Crystal record: AgCd2OH3 (P4/mmm)

AgCd2OH3 was derived from LiMg2OH3 (P4/mmm; itself a randomly generated crystal) by replacing Li by Ag, then replacing Mg by Cd.

We optimised the atoms and lattice with plane-wave PBEsol in Quantum ESPRESSO, keeping the symmetry. For comparison we relaxed it with the machine-learned potential MACE-MPA-0.

Computing times, on virtual CPUs of a shared server
Method | k-points | One run
PBEsol (Quantum ESPRESSO) | 9×9×8 | 1.7 min on 6 CPUs
TPSS (VASP) | 9×9×8 | not given
MACE-MPA-0 | n/a | under 1 s on 1 CPU
One run is the wall time to compute the 7-atom cell from scratch, at fixed geometry with those k-points, plus any analysis of its bands, orbitals and charges, which differs between methods.

A machine-learned potential finds that this structure, once disturbed, distorts and gains at least 165 meV per atom.

The crystal is tetragonal (P4/mmm). Its primitive cell in fractional coordinates:
a, b, c = 4.498, 4.498, 4.51 Å; α, β, γ = 90°, 90°, 90°
H 0 0 0
H 0.5 0 0.5
H 0 0.5 0.5
Ag 0.5 0.5 0.5
O 0.5 0.5 0
Cd 0 0.5 0
Cd 0.5 0 0

Cd has 4 H at 2.25 to 2.26 and 2 O at 2.25 Å; Ag has 4 H at 2.25 and 2 O at 2.26 Å.

Property | Method and value
Formation energy (eV/atom) | PBEsol gives 0.125, MACE-MPA-0 gives 0.035
Volume per atom (Å³) | PBEsol gives 13.04, MACE-MPA-0 gives 13.32
Bulk modulus (GPa) | MACE-MPA-0 gives 74

It has no band gap in PBEsol.

At 0 K, MACE-MPA-0 finds it unstable, with imaginary vibration at the zone centre (down to 296i cm⁻¹). In PBEsol it is unstable against its elements.